Relaxed surfaces of Sr3Zn (P4/mmm)

Miller indices refer to the conventional cell with roughly a = 4.1 Å, c = 10.6 Å. A slab's termination, or an adsorbate's site, needn't be the most stable one. Unless it was free, the lattice is the bulk crystal's, which may come from another functional.

A (001) slab (Sr3Zn), relaxed in RPBE with the first atom held:
4
Lattice="4.1073 0 0 0 4.1073 0 0 0 22.5653" pbc="T T F"
Sr 2.054 2.054 11.035
Sr 0 0 7.754
Zn 0 0 12.989
Sr 2.054 2.054 14.857

A (001) slab with N added as an adsorbate (NSr6Zn2), relaxed in RPBE with the first 4 atoms held:
9
Lattice="4.1073 4.1073 0 -4.1073 4.1073 0 0 0 22.5653" pbc="T T F"
Sr -2.054 2.054 6.459
Sr 2.054 2.054 6.459
Zn 0 0 8.327
Zn 0 4.107 8.327
Sr -2.054 2.064 10.15
Sr -2.054 6.119 10.487
N -2.054 5.519 12.835
Sr -3.948 4.182 13.346
Sr -0.159 4.182 13.346

A (001) slab with N added as an adsorbate (NSr6Zn2), relaxed in RPBE with the first 4 atoms held:
9
Lattice="4.1073 4.1073 0 -4.1073 4.1073 0 0 0 22.5653" pbc="T T F"
Sr -2.054 2.054 6.459
Sr 2.054 2.054 6.459
Zn 0 0 8.327
Zn 0 4.107 8.327
Sr -2.055 2.055 10.132
Sr -2.042 6.15 10.533
N -1.79 5.897 12.946
Sr -4.052 4.052 13.282
Sr -0.117 4.224 13.408

A (001) slab with N added as an adsorbate (NSr6Zn2), relaxed in RPBE with the first 4 atoms held:
9
Lattice="4.1073 4.1073 0 -4.1073 4.1073 0 0 0 22.5653" pbc="T T F"
Sr -2.054 2.054 6.459
Sr 2.054 2.054 6.459
Zn 0 0 8.327
Zn 0 4.107 8.327
Sr -1.861 2.061 10.446
Sr 1.861 2.061 10.446
N 0 2.058 12.038
Sr 0 0.191 13.43
Sr 0 3.917 13.443
